Relaxed structures from a DFT study of BN adsorbed on Mo(321)

They can include metastable forms and reference structures, such as a clean host or a free molecule. Learned potentials proposed many of the starting structures, and made any amorphous part.

A slab (BMo66N), relaxed in rev-vdW-DF2 with the first 30 atoms held:
68
Lattice="9.9571 0 0 -1.9914 11.1768 0 0 0 22.5" pbc="T T F"
Mo 0 0 6
Mo 7.966 1.863 6
Mo 5.974 3.726 6
Mo 3.983 5.588 6
Mo 1.991 7.451 6
Mo 0 9.314 6
Mo 2.987 0.532 6.841
Mo 0.996 2.395 6.841
Mo 8.961 4.258 6.841
Mo 6.97 6.121 6.841
Mo 4.978 7.983 6.841
Mo 2.987 9.846 6.841
Mo 5.974 1.065 7.683
Mo 3.983 2.927 7.683
Mo 1.991 4.79 7.683
Mo 0 6.653 7.683
Mo 7.966 8.516 7.683
Mo 5.974 10.379 7.683
Mo 8.961 1.597 8.525
Mo 6.97 3.46 8.525
Mo 4.978 5.322 8.525
Mo 2.987 7.185 8.525
Mo 0.996 9.048 8.525
Mo -0.996 10.911 8.525
Mo 3.983 0.266 9.366
Mo 1.991 2.129 9.366
Mo 0 3.992 9.366
Mo 7.966 5.854 9.366
Mo 5.974 7.717 9.366
Mo 3.983 9.58 9.366
Mo 6.985 0.796 10.22
Mo 4.992 2.655 10.188
Mo 3.008 4.518 10.223
Mo 1.016 6.387 10.213
Mo -0.971 8.24 10.22
Mo 6.994 10.104 10.217
Mo 0.04 1.314 11.075
Mo 8.005 3.158 11.063
Mo 6.01 5.028 11.069
Mo 4.024 6.895 11.067
Mo 2.034 8.758 11.074
Mo 0.047 10.622 11.078
Mo 3.012 1.864 11.896
Mo 1.05 3.721 11.891
Mo -0.963 5.546 11.917
Mo 7.012 7.42 11.911
Mo 5.022 9.28 11.904
Mo 3.014 11.155 11.914
Mo 5.961 2.408 12.709
Mo 8.049 0.483 12.786
Mo 3.997 4.258 12.759
Mo 2.009 6.132 12.775
Mo 0.023 7.968 12.771
Mo 8.01 9.822 12.782
Mo 0.979 1.082 13.491
Mo 6.957 4.816 13.51
Mo 4.957 6.672 13.486
Mo 2.971 8.505 13.492
Mo 1.009 10.415 13.497
Mo 8.892 2.913 13.562
Mo 1.94 3.44 14.234
Mo -0.032 5.291 14.225
Mo 7.951 7.156 14.226
Mo 5.946 9.008 14.243
Mo 4.06 10.918 14.216
Mo 3.858 1.666 14.292
B 7.163 2.024 14.6
N 5.818 1.73 14.888

A slab (BMo66N), relaxed in rev-vdW-DF2 with the first 30 atoms held:
68
Lattice="9.9571 0 0 -1.9914 11.1768 0 0 0 22.5" pbc="T T F"
Mo 0 0 6
Mo 7.966 1.863 6
Mo 5.974 3.726 6
Mo 3.983 5.588 6
Mo 1.991 7.451 6
Mo 0 9.314 6
Mo 2.987 0.532 6.841
Mo 0.996 2.395 6.841
Mo 8.961 4.258 6.841
Mo 6.97 6.121 6.841
Mo 4.978 7.983 6.841
Mo 2.987 9.846 6.841
Mo 5.974 1.065 7.683
Mo 3.983 2.927 7.683
Mo 1.991 4.79 7.683
Mo 0 6.653 7.683
Mo 7.966 8.516 7.683
Mo 5.974 10.379 7.683
Mo 8.961 1.597 8.525
Mo 6.97 3.46 8.525
Mo 4.978 5.322 8.525
Mo 2.987 7.185 8.525
Mo 0.996 9.048 8.525
Mo -0.996 10.911 8.525
Mo 3.983 0.266 9.366
Mo 1.991 2.129 9.366
Mo 0 3.992 9.366
Mo 7.966 5.854 9.366
Mo 5.974 7.717 9.366
Mo 3.983 9.58 9.366
Mo 6.991 0.792 10.223
Mo 4.999 2.662 10.214
Mo 3.012 4.515 10.22
Mo 1.02 6.378 10.217
Mo -0.981 8.247 10.219
Mo 6.983 10.106 10.188
Mo 0.036 1.302 11.069
Mo 8.007 3.169 11.067
Mo 6.018 5.032 11.074
Mo 4.029 6.897 11.078
Mo 2.031 8.765 11.075
Mo 0.039 10.609 11.063
Mo 3.021 1.821 11.918
Mo 1.038 3.694 11.911
Mo -0.952 5.555 11.904
Mo 6.997 7.429 11.914
Mo 5.004 9.314 11.897
Mo 3.042 11.172 11.891
Mo 7.953 9.859 12.709
Mo 7.98 0.532 12.759
Mo 5.992 2.406 12.775
Mo 4.006 4.242 12.771
Mo 2.035 6.097 12.782
Mo 0.083 7.934 12.786
Mo 0.983 1.09 13.51
Mo 8.94 2.946 13.487
Mo 6.954 4.78 13.492
Mo 4.991 6.689 13.497
Mo 2.971 8.532 13.491
Mo 0.926 10.364 13.562
Mo 3.951 1.566 14.225
Mo 1.978 3.43 14.226
Mo -0.028 5.283 14.243
Mo 8.043 7.192 14.216
Mo 3.932 10.891 14.233
Mo 5.849 9.117 14.292
B -0.802 9.477 14.601
N 7.81 9.181 14.889
